Relaxed point defects in ScPd (Pm-3m)

Each is one defect in a periodic cell, named by the atoms that it adds and removes. Nearby atoms may have rearranged, and its site needn't be the most stable one. Unless it was free, the lattice is the bulk crystal's, which may come from another functional.

One Pd vacancy (Pd26Sc27), relaxed in r2SCAN:
53
Lattice="9.8827 0 0 0 9.8827 0 0 0 9.8827" pbc="T T T"
Sc 0.019 0.019 0.019
Sc 3.275 0.019 0.019
Sc 0.019 3.275 0.019
Sc 3.275 3.275 0.019
Pd 4.974 1.647 1.647
Pd 8.203 1.647 1.647
Pd 4.941 4.941 1.647
Pd 8.236 4.941 1.647
Pd 1.647 4.974 1.647
Pd 1.647 8.203 1.647
Pd 4.941 8.236 1.647
Pd 8.236 8.236 1.647
Sc 0.019 0.019 3.275
Sc 3.275 0.019 3.275
Sc 0.019 3.275 3.275
Sc 3.275 3.275 3.275
Sc 6.588 3.299 3.299
Sc 3.299 6.588 3.299
Sc 6.588 6.588 3.297
Sc 9.878 6.588 3.299
Sc 6.588 9.878 3.299
Pd 4.941 1.647 4.941
Pd 8.236 1.647 4.941
Pd 1.647 4.941 4.941
Pd 4.928 4.928 4.928
Pd 8.249 4.928 4.928
Pd 1.647 8.236 4.941
Pd 4.928 8.249 4.928
Pd 8.249 8.249 4.928
Pd 1.647 1.647 4.974
Sc 3.299 3.299 6.588
Sc 6.588 3.297 6.588
Sc 9.878 3.299 6.588
Sc 3.297 6.588 6.588
Sc 6.588 6.588 6.588
Sc 9.88 6.588 6.588
Sc 3.299 9.878 6.588
Sc 6.588 9.88 6.588
Sc 9.878 9.878 6.588
Pd 1.647 1.647 8.203
Pd 4.941 1.647 8.236
Pd 8.236 1.647 8.236
Pd 1.647 4.941 8.236
Pd 4.928 4.928 8.249
Pd 8.249 4.928 8.249
Pd 1.647 8.236 8.236
Pd 4.928 8.249 8.249
Pd 8.249 8.249 8.249
Sc 6.588 3.299 9.878
Sc 3.299 6.588 9.878
Sc 6.588 6.588 9.88
Sc 9.878 6.588 9.878
Sc 6.588 9.878 9.878
